Relaxed point defects in SnO (Pmn21)

Each is one defect in a periodic cell, named by the atoms that it adds and removes. Nearby atoms may have rearranged, and its site needn't be the most stable one. Unless it was free, the lattice is the bulk crystal's, which may come from another functional.

Li in place of one Sn atom (LiO24Sn23, atomic moments summing to 0.8 μB), loosely relaxed in r2SCAN+rVV10:
48
Lattice="0 5.7569 -8.0022 0 5.7569 8.0022 9.9098 0 0" pbc="T T T"
O 6.305 5.317 -7.042
Sn 1.671 4.391 -5.926
Sn 4.872 4.408 -5.871
O 8.295 6.199 -5.292
O 1.688 6.332 -5.046
O 4.867 6.336 -4.988
Sn 6.647 7.011 -4.1
Sn 9.874 7.024 -4.089
Sn 3.269 7.108 -3.868
O 6.628 5.18 -3.052
O 3.29 5.182 -2.973
O 9.895 5.193 -3.042
Sn 1.628 4.474 -1.876
Sn 4.966 4.489 -1.887
Sn 8.264 4.482 -1.908
O 1.653 6.43 -1.037
O 4.964 6.439 -1.045
O 8.255 6.425 -1.035
Li 0.095 0.723 -0.589
Sn 6.507 1.377 -0.129
Sn 3.197 1.269 0.027
Sn 0.004 7.144 0.083
Sn 3.303 7.148 0.103
Sn 6.61 7.162 0.073
O 0.327 10.924 0.744
O 0.019 5.194 0.925
O 6.604 5.222 0.926
O 3.289 10.833 0.892
O 3.303 5.205 0.959
Sn 8.302 10.525 1.212
Sn 8.259 4.5 2.03
Sn 1.663 4.474 2.089
Sn 4.961 4.493 2.09
O 8.273 6.444 2.873
O 4.977 6.451 2.903
O 1.638 6.402 2.973
Sn 6.614 7.132 4.022
Sn 0.001 7.15 4.057
Sn 3.31 7.09 4.153
O 3.371 5.047 4.741
O 6.626 5.168 4.842
O 9.855 5.227 4.975
Sn 8.226 4.256 5.852
Sn 4.964 4.44 5.997
Sn 1.703 4.462 6.003
O 1.82 6.431 6.636
O 4.874 6.401 6.765
O 8.145 5.896 7.282
